Relaxed structures from a DFT study of the reaction Cl* + H* → HCl(g) (recombinative desorption) at neighbouring atoms of two dimers in one row (Si-Cl and Sn-H) on otherwise clean Si(001)-2×1

They can include metastable forms and reference structures, such as a clean host or a free molecule. Learned potentials proposed many of the starting structures, and made any amorphous part.

A slab (ClH33Si111Sn), relaxed in r2SCAN+rVV10 with the first 64 atoms held:
146
Lattice="15.3748 0 0 0 15.3748 0 0 0 22.5" pbc="T T F"
H 1.922 0.789 6
H 5.766 0.789 6
H 9.609 0.789 6
H 13.453 0.789 6
H 1.922 3.055 6
H 5.766 3.055 6
H 9.609 3.055 6
H 13.453 3.055 6
H 1.922 4.633 6
H 5.766 4.633 6
H 9.609 4.633 6
H 13.453 4.633 6
H 1.922 6.899 6
H 5.766 6.899 6
H 9.609 6.899 6
H 13.453 6.899 6
H 1.922 8.476 6
H 5.766 8.476 6
H 9.609 8.476 6
H 13.453 8.476 6
H 1.922 10.742 6
H 5.766 10.742 6
H 9.609 10.742 6
H 13.453 10.742 6
H 1.922 12.32 6
H 5.766 12.32 6
H 9.609 12.32 6
H 13.453 12.32 6
H 1.922 14.586 6
H 5.766 14.586 6
H 9.609 14.586 6
H 13.453 14.586 6
Si 1.922 1.922 6.968
Si 5.766 1.922 6.968
Si 9.609 1.922 6.968
Si 13.453 1.922 6.968
Si 1.922 5.766 6.968
Si 5.766 5.766 6.968
Si 9.609 5.766 6.968
Si 13.453 5.766 6.968
Si 1.922 9.609 6.968
Si 5.766 9.609 6.968
Si 9.609 9.609 6.968
Si 13.453 9.609 6.968
Si 1.922 13.453 6.968
Si 5.766 13.453 6.968
Si 9.609 13.453 6.968
Si 13.453 13.453 6.968
Si 0 1.922 8.327
Si 3.844 1.922 8.327
Si 7.687 1.922 8.327
Si 11.531 1.922 8.327
Si 0 5.766 8.327
Si 3.844 5.766 8.327
Si 7.687 5.766 8.327
Si 11.531 5.766 8.327
Si 0 9.609 8.327
Si 3.844 9.609 8.327
Si 7.687 9.609 8.327
Si 11.531 9.609 8.327
Si 0 13.453 8.327
Si 3.844 13.453 8.327
Si 7.687 13.453 8.327
Si 11.531 13.453 8.327
Si 3.903 0.005 9.677
Si 7.677 0.002 9.691
Si 11.584 0 9.69
Si 15.353 0.002 9.687
Si 3.86 3.843 9.682
Si 7.62 3.845 9.679
Si 11.546 3.842 9.68
Si 15.32 3.841 9.67
Si 3.897 7.685 9.674
Si 7.659 7.689 9.681
Si 11.576 7.691 9.688
Si 15.354 7.69 9.681
Si 3.869 11.534 9.684
Si 7.657 11.518 9.708
Si 11.558 11.524 9.694
Si 15.324 11.535 9.674
Si 1.951 0.001 10.938
Si 1.892 3.843 10.937
Si 9.577 3.818 10.935
Si 1.947 7.689 10.938
Si 1.899 11.537 10.938
Si 9.616 7.687 10.952
Si 9.618 11.485 11.001
Si 9.636 15.34 10.97
Si 5.787 0.017 11.129
Si 13.475 0.002 11.143
Si 5.732 3.846 11.138
Si 13.436 3.834 11.114
Si 5.776 7.684 11.129
Si 13.472 7.705 11.13
Si 5.748 11.542 11.138
Si 13.45 11.556 11.129
Si 9.552 5.752 12.24
Si 1.917 1.923 12.264
Si 9.598 1.907 12.288
Si 1.921 5.766 12.261
Si 1.921 9.613 12.261
Si 9.652 13.418 12.3
Si 1.92 13.457 12.269
Si 9.599 9.54 12.375
Si 13.455 1.933 12.543
Si 5.752 5.763 12.543
Si 13.5 5.761 12.494
Si 5.729 9.611 12.524
Si 13.482 9.633 12.527
Si 5.752 13.479 12.531
Si 5.764 1.932 12.555
Si 13.435 13.467 12.559
Si 11.468 5.796 13.702
Si 3.73 1.821 13.801
Si 11.433 1.85 13.809
Si 0.103 2.034 13.801
Si 7.78 2.086 13.831
Si 0.114 5.658 13.799
Si 7.782 5.67 13.782
Si 3.73 5.875 13.8
Si 3.725 9.508 13.797
Si 7.717 9.602 13.794
Si 0.114 9.735 13.798
Si 0.098 13.352 13.795
Si 7.783 13.497 13.753
Si 11.422 13.465 13.829
Si 3.737 13.574 13.802
Si 11.525 9.835 13.858
Si 0.983 0.002 14.536
Si 8.719 0.094 14.519
Si 2.838 3.848 14.532
Si 10.47 3.853 14.534
Si 0.983 7.697 14.527
Si 10.673 7.808 14.523
Si 2.855 11.544 14.533
Si 8.32 7.652 14.898
Si 10.931 -0.001 15.195
Si 3.209 0.01 15.263
Si 0.616 3.845 15.267
Si 8.265 3.894 15.285
Si 3.204 7.692 15.254
Si 0.63 11.545 15.259
Sn 8.541 11.555 15.293
Si 11.194 11.634 15.327
H 7.72 11.592 16.802
Cl 7.862 7.626 16.92

A slab (ClH33Si111Sn), relaxed in r2SCAN+rVV10 with the first 64 atoms held:
146
Lattice="15.3748 0 0 0 15.3748 0 0 0 22.5" pbc="T T F"
H 1.922 0.789 6
H 5.766 0.789 6
H 9.609 0.789 6
H 13.453 0.789 6
H 1.922 3.055 6
H 5.766 3.055 6
H 9.609 3.055 6
H 13.453 3.055 6
H 1.922 4.633 6
H 5.766 4.633 6
H 9.609 4.633 6
H 13.453 4.633 6
H 1.922 6.899 6
H 5.766 6.899 6
H 9.609 6.899 6
H 13.453 6.899 6
H 1.922 8.476 6
H 5.766 8.476 6
H 9.609 8.476 6
H 13.453 8.476 6
H 1.922 10.742 6
H 5.766 10.742 6
H 9.609 10.742 6
H 13.453 10.742 6
H 1.922 12.32 6
H 5.766 12.32 6
H 9.609 12.32 6
H 13.453 12.32 6
H 1.922 14.586 6
H 5.766 14.586 6
H 9.609 14.586 6
H 13.453 14.586 6
Si 1.922 1.922 6.968
Si 5.766 1.922 6.968
Si 9.609 1.922 6.968
Si 13.453 1.922 6.968
Si 1.922 5.766 6.968
Si 5.766 5.766 6.968
Si 9.609 5.766 6.968
Si 13.453 5.766 6.968
Si 1.922 9.609 6.968
Si 5.766 9.609 6.968
Si 9.609 9.609 6.968
Si 13.453 9.609 6.968
Si 1.922 13.453 6.968
Si 5.766 13.453 6.968
Si 9.609 13.453 6.968
Si 13.453 13.453 6.968
Si 0 1.922 8.327
Si 3.844 1.922 8.327
Si 7.687 1.922 8.327
Si 11.531 1.922 8.327
Si 0 5.766 8.327
Si 3.844 5.766 8.327
Si 7.687 5.766 8.327
Si 11.531 5.766 8.327
Si 0 9.609 8.327
Si 3.844 9.609 8.327
Si 7.687 9.609 8.327
Si 11.531 9.609 8.327
Si 0 13.453 8.327
Si 3.844 13.453 8.327
Si 7.687 13.453 8.327
Si 11.531 13.453 8.327
Si 3.862 0.001 9.686
Si 11.543 0.002 9.689
Si 15.313 0.002 9.679
Si 3.896 3.84 9.671
Si 7.666 3.846 9.682
Si 11.591 3.846 9.682
Si 15.359 3.842 9.679
Si 3.857 7.686 9.677
Si 7.633 7.691 9.684
Si 11.554 7.689 9.681
Si 15.316 7.687 9.676
Si 3.909 11.534 9.68
Si 7.68 11.524 9.703
Si 11.582 11.526 9.698
Si 15.361 11.533 9.682
Si 7.632 15.373 9.69
Si 1.949 3.841 10.937
Si 9.634 3.842 10.942
Si 1.893 7.689 10.938
Si 9.593 7.713 10.944
Si 1.955 11.536 10.938
Si 1.89 15.373 10.94
Si 9.64 11.52 10.999
Si 9.584 15.355 10.964
Si 13.428 0.004 11.133
Si 5.776 3.828 11.119
Si 13.484 3.837 11.131
Si 5.733 7.689 11.125
Si 13.434 7.691 11.128
Si 5.788 11.544 11.141
Si 13.486 11.545 11.134
Si 5.737 15.369 11.142
Si 9.62 5.787 12.246
Si 1.92 1.921 12.265
Si 9.61 1.925 12.274
Si 1.92 5.765 12.26
Si 1.921 9.612 12.261
Si 9.599 9.576 12.346
Si 1.921 13.454 12.272
Si 9.586 13.45 12.32
Si 5.756 1.923 12.545
Si 13.453 1.923 12.547
Si 5.719 5.75 12.505
Si 13.477 5.761 12.522
Si 5.732 9.609 12.526
Si 13.477 9.616 12.525
Si 13.448 13.468 12.544
Si 5.773 13.461 12.566
Si 7.749 5.746 13.72
Si 0.105 1.813 13.801
Si 7.779 1.815 13.805
Si 3.732 2.026 13.802
Si 11.426 2.025 13.801
Si 3.724 5.652 13.802
Si 11.455 5.663 13.763
Si 0.111 5.87 13.797
Si 0.112 9.508 13.793
Si 7.731 9.574 13.781
Si 3.727 9.723 13.801
Si 11.501 9.783 13.831
Si 3.739 13.346 13.804
Si 11.44 13.352 13.82
Si 0.099 13.564 13.8
Si 7.792 13.572 13.817
Si 0.993 3.84 14.534
Si 8.71 3.799 14.522
Si 2.85 7.69 14.529
Si 10.742 7.728 14.525
Si 0.987 11.539 14.536
Si 2.85 15.371 14.539
Si 10.525 15.373 14.53
Si 8.391 7.647 14.905
Si 8.303 0.021 15.241
Si 10.928 3.861 15.248
Si 0.625 0 15.261
Si 3.216 3.839 15.267
Si 0.626 7.69 15.252
Si 3.211 11.535 15.265
Sn 8.469 11.547 15.274
Si 11.139 11.562 15.352
H 7.712 11.508 16.816
Cl 7.894 7.59 16.917

A slab (H32Si111Sn), relaxed in r2SCAN+rVV10 with the first 64 atoms held:
144
Lattice="15.3748 0 0 0 15.3748 0 0 0 22.5" pbc="T T F"
H 1.922 0.789 6
H 5.766 0.789 6
H 9.609 0.789 6
H 13.453 0.789 6
H 1.922 3.055 6
H 5.766 3.055 6
H 9.609 3.055 6
H 13.453 3.055 6
H 1.922 4.633 6
H 5.766 4.633 6
H 9.609 4.633 6
H 13.453 4.633 6
H 1.922 6.899 6
H 5.766 6.899 6
H 9.609 6.899 6
H 13.453 6.899 6
H 1.922 8.476 6
H 5.766 8.476 6
H 9.609 8.476 6
H 13.453 8.476 6
H 1.922 10.742 6
H 5.766 10.742 6
H 9.609 10.742 6
H 13.453 10.742 6
H 1.922 12.32 6
H 5.766 12.32 6
H 9.609 12.32 6
H 13.453 12.32 6
H 1.922 14.586 6
H 5.766 14.586 6
H 9.609 14.586 6
H 13.453 14.586 6
Si 1.922 1.922 6.968
Si 5.766 1.922 6.968
Si 9.609 1.922 6.968
Si 13.453 1.922 6.968
Si 1.922 5.766 6.968
Si 5.766 5.766 6.968
Si 9.609 5.766 6.968
Si 13.453 5.766 6.968
Si 1.922 9.609 6.968
Si 5.766 9.609 6.968
Si 9.609 9.609 6.968
Si 13.453 9.609 6.968
Si 1.922 13.453 6.968
Si 5.766 13.453 6.968
Si 9.609 13.453 6.968
Si 13.453 13.453 6.968
Si 0 1.922 8.327
Si 3.844 1.922 8.327
Si 7.687 1.922 8.327
Si 11.531 1.922 8.327
Si 0 5.766 8.327
Si 3.844 5.766 8.327
Si 7.687 5.766 8.327
Si 11.531 5.766 8.327
Si 0 9.609 8.327
Si 3.844 9.609 8.327
Si 7.687 9.609 8.327
Si 11.531 9.609 8.327
Si 0 13.453 8.327
Si 3.844 13.453 8.327
Si 7.687 13.453 8.327
Si 11.531 13.453 8.327
Si 3.868 0.001 9.686
Si 11.543 0.001 9.689
Si 15.32 0.003 9.674
Si 3.895 3.841 9.675
Si 7.664 3.84 9.678
Si 11.589 3.845 9.683
Si 15.348 3.844 9.689
Si 3.866 7.686 9.682
Si 7.655 7.694 9.698
Si 11.559 7.69 9.686
Si 15.321 7.685 9.676
Si 3.904 11.532 9.68
Si 7.655 11.532 9.68
Si 11.574 11.528 9.689
Si 15.354 11.53 9.685
Si 7.634 15.371 9.691
Si 1.896 0.002 10.936
Si 1.946 3.844 10.94
Si 9.627 3.846 10.935
Si 1.897 7.685 10.938
Si 1.949 11.532 10.939
Si 9.611 11.539 10.948
Si 9.616 7.722 10.98
Si 9.585 15.365 10.97
Si 13.435 0.012 11.121
Si 5.78 3.829 11.123
Si 5.749 7.687 11.13
Si 13.443 7.675 11.133
Si 5.782 11.537 11.143
Si 13.47 11.523 11.136
Si 5.743 15.368 11.147
Si 13.471 3.851 11.152
Si 1.921 1.921 12.265
Si 9.612 1.931 12.283
Si 1.918 5.764 12.267
Si 9.669 5.768 12.26
Si 1.925 9.608 12.263
Si 9.6 9.656 12.33
Si 9.538 13.435 12.297
Si 1.925 13.456 12.264
Si 5.762 1.924 12.55
Si 13.456 1.919 12.549
Si 5.736 5.751 12.515
Si 5.76 9.6 12.536
Si 13.47 9.596 12.536
Si 13.486 13.463 12.51
Si 13.439 5.77 12.567
Si 5.781 13.455 12.564
Si 7.767 5.728 13.747
Si 0.108 1.813 13.802
Si 7.786 1.825 13.816
Si 3.734 2.027 13.802
Si 11.436 2.03 13.816
Si 3.731 5.65 13.802
Si 11.408 5.749 13.824
Si 0.103 5.874 13.802
Si 0.114 9.491 13.799
Si 11.471 9.525 13.825
Si 3.74 9.715 13.794
Si 7.748 9.671 13.831
Si 3.742 13.346 13.795
Si 11.467 13.438 13.754
Si 7.783 13.47 13.849
Si 0.113 13.566 13.8
Si 10.471 0.028 14.526
Si 0.985 3.845 14.538
Si 8.774 3.794 14.534
Si 2.859 7.686 14.532
Si 8.736 7.69 14.489
Si 0.984 11.528 14.529
Si 2.85 15.37 14.534
Si 10.572 11.494 14.652
Si 10.979 3.873 15.246
Si 10.936 7.651 15.185
Si 3.209 11.531 15.248
Si 8.264 15.358 15.218
Si 0.626 0.001 15.267
Si 3.21 3.838 15.262
Si 0.638 7.682 15.265
Sn 8.121 11.557 15.681

A slab (H32Si111Sn), relaxed in r2SCAN+rVV10 with the first 64 atoms held:
144
Lattice="15.3748 0 0 0 15.3748 0 0 0 22.5" pbc="T T F"
H 1.922 0.789 6
H 5.766 0.789 6
H 9.609 0.789 6
H 13.453 0.789 6
H 1.922 3.055 6
H 5.766 3.055 6
H 9.609 3.055 6
H 13.453 3.055 6
H 1.922 4.633 6
H 5.766 4.633 6
H 9.609 4.633 6
H 13.453 4.633 6
H 1.922 6.899 6
H 5.766 6.899 6
H 9.609 6.899 6
H 13.453 6.899 6
H 1.922 8.476 6
H 5.766 8.476 6
H 9.609 8.476 6
H 13.453 8.476 6
H 1.922 10.742 6
H 5.766 10.742 6
H 9.609 10.742 6
H 13.453 10.742 6
H 1.922 12.32 6
H 5.766 12.32 6
H 9.609 12.32 6
H 13.453 12.32 6
H 1.922 14.586 6
H 5.766 14.586 6
H 9.609 14.586 6
H 13.453 14.586 6
Si 1.922 1.922 6.968
Si 5.766 1.922 6.968
Si 9.609 1.922 6.968
Si 13.453 1.922 6.968
Si 1.922 5.766 6.968
Si 5.766 5.766 6.968
Si 9.609 5.766 6.968
Si 13.453 5.766 6.968
Si 1.922 9.609 6.968
Si 5.766 9.609 6.968
Si 9.609 9.609 6.968
Si 13.453 9.609 6.968
Si 1.922 13.453 6.968
Si 5.766 13.453 6.968
Si 9.609 13.453 6.968
Si 13.453 13.453 6.968
Si 0 1.922 8.327
Si 3.844 1.922 8.327
Si 7.687 1.922 8.327
Si 11.531 1.922 8.327
Si 0 5.766 8.327
Si 3.844 5.766 8.327
Si 7.687 5.766 8.327
Si 11.531 5.766 8.327
Si 0 9.609 8.327
Si 3.844 9.609 8.327
Si 7.687 9.609 8.327
Si 11.531 9.609 8.327
Si 0 13.453 8.327
Si 3.844 13.453 8.327
Si 7.687 13.453 8.327
Si 11.531 13.453 8.327
Si 3.905 0.004 9.676
Si 15.361 0.002 9.681
Si 3.856 3.844 9.684
Si 7.618 3.844 9.68
Si 11.545 3.844 9.685
Si 15.308 3.844 9.68
Si 3.905 7.684 9.676
Si 7.678 7.69 9.693
Si 11.588 7.69 9.688
Si 15.36 7.686 9.681
Si 3.865 11.531 9.685
Si 7.626 11.531 9.684
Si 11.55 11.531 9.684
Si 15.315 11.531 9.678
Si 7.678 15.372 9.693
Si 11.588 15.372 9.688
Si 1.954 0.002 10.938
Si 1.887 3.844 10.938
Si 9.571 3.844 10.936
Si 1.954 7.685 10.937
Si 1.894 11.531 10.937
Si 9.584 11.531 10.942
Si 9.642 7.709 10.971
Si 9.642 15.354 10.971
Si 5.787 0.008 11.131
Si 13.485 0.007 11.133
Si 5.731 3.844 11.139
Si 13.423 3.844 11.14
Si 5.787 7.679 11.131
Si 13.485 7.681 11.133
Si 5.74 11.531 11.145
Si 13.431 11.531 11.133
Si 1.921 1.923 12.267
Si 9.602 1.924 12.273
Si 1.921 5.765 12.266
Si 9.602 5.764 12.273
Si 1.923 9.608 12.262
Si 9.601 9.643 12.306
Si 9.601 13.42 12.306
Si 1.924 13.454 12.262
Si 5.762 1.926 12.548
Si 13.454 1.923 12.548
Si 5.762 5.761 12.549
Si 13.454 5.764 12.548
Si 5.757 9.592 12.535
Si 13.468 9.604 12.53
Si 5.758 13.47 12.536
Si 13.469 13.458 12.53
Si 3.735 1.818 13.804
Si 11.427 1.822 13.801
Si 0.105 2.031 13.802
Si 7.784 2.053 13.813
Si 7.784 5.631 13.813
Si 0.106 5.655 13.802
Si 3.734 5.871 13.803
Si 11.427 5.867 13.801
Si 3.737 9.497 13.796
Si 11.46 9.517 13.799
Si 0.11 9.713 13.796
Si 7.758 9.664 13.809
Si 0.111 13.347 13.795
Si 7.759 13.395 13.81
Si 11.46 13.547 13.798
Si 3.737 13.565 13.796
Si 0.992 0.001 14.533
Si 8.673 0.029 14.495
Si 2.846 3.844 14.542
Si 10.537 3.844 14.544
Si 0.992 7.684 14.535
Si 8.673 7.655 14.495
Si 2.858 11.531 14.526
Si 10.673 11.532 14.63
Si 10.892 7.693 15.236
Si 10.893 15.371 15.237
Si 3.214 0.001 15.26
Si 0.621 3.843 15.266
Si 8.313 3.842 15.285
Si 3.215 7.687 15.261
Si 0.633 11.53 15.251
Sn 8.206 11.529 15.685

A slab (H32Si111Sn), relaxed in r2SCAN+rVV10 with the first 64 atoms held:
144
Lattice="15.3748 0 0 0 15.3748 0 0 0 22.5" pbc="T T F"
H 1.922 0.789 6
H 5.766 0.789 6
H 9.609 0.789 6
H 13.453 0.789 6
H 1.922 3.055 6
H 5.766 3.055 6
H 9.609 3.055 6
H 13.453 3.055 6
H 1.922 4.633 6
H 5.766 4.633 6
H 9.609 4.633 6
H 13.453 4.633 6
H 1.922 6.899 6
H 5.766 6.899 6
H 9.609 6.899 6
H 13.453 6.899 6
H 1.922 8.476 6
H 5.766 8.476 6
H 9.609 8.476 6
H 13.453 8.476 6
H 1.922 10.742 6
H 5.766 10.742 6
H 9.609 10.742 6
H 13.453 10.742 6
H 1.922 12.32 6
H 5.766 12.32 6
H 9.609 12.32 6
H 13.453 12.32 6
H 1.922 14.586 6
H 5.766 14.586 6
H 9.609 14.586 6
H 13.453 14.586 6
Si 1.922 1.922 6.968
Si 5.766 1.922 6.968
Si 9.609 1.922 6.968
Si 13.453 1.922 6.968
Si 1.922 5.766 6.968
Si 5.766 5.766 6.968
Si 9.609 5.766 6.968
Si 13.453 5.766 6.968
Si 1.922 9.609 6.968
Si 5.766 9.609 6.968
Si 9.609 9.609 6.968
Si 13.453 9.609 6.968
Si 1.922 13.453 6.968
Si 5.766 13.453 6.968
Si 9.609 13.453 6.968
Si 13.453 13.453 6.968
Si 0 1.922 8.327
Si 3.844 1.922 8.327
Si 7.687 1.922 8.327
Si 11.531 1.922 8.327
Si 0 5.766 8.327
Si 3.844 5.766 8.327
Si 7.687 5.766 8.327
Si 11.531 5.766 8.327
Si 0 9.609 8.327
Si 3.844 9.609 8.327
Si 7.687 9.609 8.327
Si 11.531 9.609 8.327
Si 0 13.453 8.327
Si 3.844 13.453 8.327
Si 7.687 13.453 8.327
Si 11.531 13.453 8.327
Si 3.856 0.002 9.68
Si 11.549 -0.001 9.686
Si 15.312 0.001 9.679
Si 3.905 3.844 9.678
Si 7.671 3.844 9.683
Si 11.6 3.844 9.677
Si 15.359 3.844 9.684
Si 3.856 7.685 9.68
Si 7.629 7.69 9.687
Si 11.549 7.688 9.686
Si 15.312 7.686 9.679
Si 3.911 11.531 9.686
Si 7.673 11.531 9.689
Si 11.588 11.531 9.691
Si 15.356 11.531 9.684
Si 7.629 15.372 9.687
Si 1.889 0.001 10.939
Si 1.953 3.844 10.94
Si 9.645 3.844 10.929
Si 1.889 7.687 10.939
Si 1.952 11.532 10.939
Si 9.585 7.694 10.953
Si 9.633 11.531 10.962
Si 9.585 15.367 10.954
Si 5.731 0.006 11.132
Si 13.429 0.004 11.135
Si 5.789 3.844 11.133
Si 13.484 3.844 11.14
Si 5.731 7.681 11.132
Si 13.429 7.683 11.135
Si 13.48 11.531 11.143
Si 5.8 11.531 11.151
Si 1.922 1.922 12.266
Si 9.616 1.928 12.26
Si 1.922 5.766 12.267
Si 9.616 5.759 12.261
Si 1.919 9.609 12.265
Si 9.608 9.609 12.3
Si 1.919 13.453 12.265
Si 9.608 13.452 12.301
Si 5.76 1.927 12.542
Si 13.455 1.923 12.547
Si 5.761 5.76 12.542
Si 13.455 5.765 12.547
Si 5.752 9.594 12.546
Si 13.453 9.6 12.542
Si 5.751 13.468 12.545
Si 13.453 13.462 12.542
Si 0.107 1.814 13.801
Si 7.793 1.848 13.783
Si 3.736 2.031 13.803
Si 11.428 2.029 13.798
Si 3.737 5.658 13.804
Si 11.428 5.66 13.798
Si 7.793 5.84 13.784
Si 0.106 5.872 13.802
Si 7.767 9.384 13.787
Si 0.103 9.5 13.799
Si 3.73 9.714 13.801
Si 11.449 9.73 13.83
Si 3.73 13.35 13.803
Si 11.45 13.333 13.83
Si 0.103 13.562 13.799
Si 7.766 13.676 13.789
Si 2.85 0.004 14.54
Si 0.992 3.843 14.535
Si 8.693 3.843 14.519
Si 2.85 7.685 14.539
Si 10.54 7.692 14.524
Si 0.986 11.53 14.534
Si 10.539 15.371 14.521
Sn 8.69 11.53 14.836
Si 0.625 0 15.261
Si 8.316 0.069 15.251
Si 3.215 3.845 15.263
Si 10.913 3.844 15.266
Si 8.316 7.618 15.253
Si 0.626 7.686 15.261
Si 3.212 11.532 15.26
Si 11.253 11.531 15.401

A slab (ClH35Si111Sn), relaxed in r2SCAN+rVV10 with the first 64 atoms held:
148
Lattice="15.3748 0 0 0 15.3748 0 0 0 22.5" pbc="T T F"
H 1.922 0.789 6
H 5.766 0.789 6
H 9.609 0.789 6
H 13.453 0.789 6
H 1.922 3.055 6
H 5.766 3.055 6
H 9.609 3.055 6
H 13.453 3.055 6
H 1.922 4.633 6
H 5.766 4.633 6
H 9.609 4.633 6
H 13.453 4.633 6
H 1.922 6.899 6
H 5.766 6.899 6
H 9.609 6.899 6
H 13.453 6.899 6
H 1.922 8.476 6
H 5.766 8.476 6
H 9.609 8.476 6
H 13.453 8.476 6
H 1.922 10.742 6
H 5.766 10.742 6
H 9.609 10.742 6
H 13.453 10.742 6
H 1.922 12.32 6
H 5.766 12.32 6
H 9.609 12.32 6
H 13.453 12.32 6
H 1.922 14.586 6
H 5.766 14.586 6
H 9.609 14.586 6
H 13.453 14.586 6
Si 1.922 1.922 6.968
Si 5.766 1.922 6.968
Si 9.609 1.922 6.968
Si 13.453 1.922 6.968
Si 1.922 5.766 6.968
Si 5.766 5.766 6.968
Si 9.609 5.766 6.968
Si 13.453 5.766 6.968
Si 1.922 9.609 6.968
Si 5.766 9.609 6.968
Si 9.609 9.609 6.968
Si 13.453 9.609 6.968
Si 1.922 13.453 6.968
Si 5.766 13.453 6.968
Si 9.609 13.453 6.968
Si 13.453 13.453 6.968
Si 0 1.922 8.327
Si 3.844 1.922 8.327
Si 7.687 1.922 8.327
Si 11.531 1.922 8.327
Si 0 5.766 8.327
Si 3.844 5.766 8.327
Si 7.687 5.766 8.327
Si 11.531 5.766 8.327
Si 0 9.609 8.327
Si 3.844 9.609 8.327
Si 7.687 9.609 8.327
Si 11.531 9.609 8.327
Si 0 13.453 8.327
Si 3.844 13.453 8.327
Si 7.687 13.453 8.327
Si 11.531 13.453 8.327
Si 3.862 0.002 9.683
Si 11.544 0.001 9.689
Si 15.316 0.003 9.677
Si 3.9 3.841 9.675
Si 7.674 3.842 9.685
Si 11.592 3.845 9.684
Si 15.354 3.843 9.687
Si 3.859 7.685 9.679
Si 7.641 7.691 9.687
Si 11.558 7.688 9.68
Si 15.318 7.685 9.676
Si 3.904 11.533 9.682
Si 7.663 11.53 9.685
Si 11.576 11.529 9.692
Si 15.353 11.531 9.685
Si 7.635 15.373 9.691
Si 1.893 0.001 10.939
Si 1.951 3.843 10.939
Si 1.893 7.686 10.939
Si 1.949 11.533 10.939
Si 9.639 3.85 10.95
Si 9.602 7.708 10.95
Si 9.616 11.522 10.962
Si 9.587 15.363 10.97
Si 5.738 0.002 11.139
Si 13.432 0.013 11.128
Si 5.785 3.833 11.125
Si 13.478 3.847 11.146
Si 5.739 7.682 11.124
Si 13.439 7.678 11.13
Si 5.787 11.537 11.142
Si 13.472 11.53 11.139
Si 1.925 1.922 12.266
Si 9.615 1.926 12.286
Si 1.922 5.764 12.267
Si 9.652 5.782 12.256
Si 1.922 9.609 12.264
Si 9.611 9.613 12.298
Si 9.571 13.436 12.294
Si 1.922 13.455 12.267
Si 5.762 1.926 12.549
Si 5.743 5.752 12.52
Si 5.743 9.597 12.526
Si 13.464 9.597 12.533
Si 13.467 13.469 12.526
Si 13.454 1.923 12.554
Si 13.449 5.765 12.554
Si 5.763 13.465 12.553
Si 7.787 5.757 13.728
Si 0.11 1.816 13.801
Si 7.787 1.835 13.815
Si 3.737 2.028 13.806
Si 11.435 2.042 13.826
Si 3.736 5.652 13.804
Si 11.416 5.709 13.8
Si 0.106 5.872 13.799
Si 0.108 9.496 13.796
Si 7.766 9.522 13.754
Si 11.442 9.605 13.781
Si 3.733 9.715 13.799
Si 3.737 13.349 13.801
Si 11.44 13.425 13.765
Si 0.107 13.565 13.8
Si 7.781 13.59 13.807
Si 2.852 0 14.541
Si 10.494 0.042 14.546
Si 0.996 3.845 14.534
Si 8.74 3.809 14.537
Si 2.855 7.684 14.534
Si 0.987 11.53 14.528
Si 8.442 7.633 14.956
Si 10.849 7.665 14.987
Si 10.966 11.521 15.062
Si 8.275 0.028 15.249
Sn 8.346 11.534 15.244
Si 0.626 0.002 15.262
Si 3.219 3.841 15.267
Si 10.95 3.875 15.26
Si 0.631 7.684 15.259
Si 3.211 11.532 15.255
H 11.322 7.676 16.402
H 11.678 11.548 16.372
H 7.743 11.506 16.845
Cl 7.645 7.625 16.879
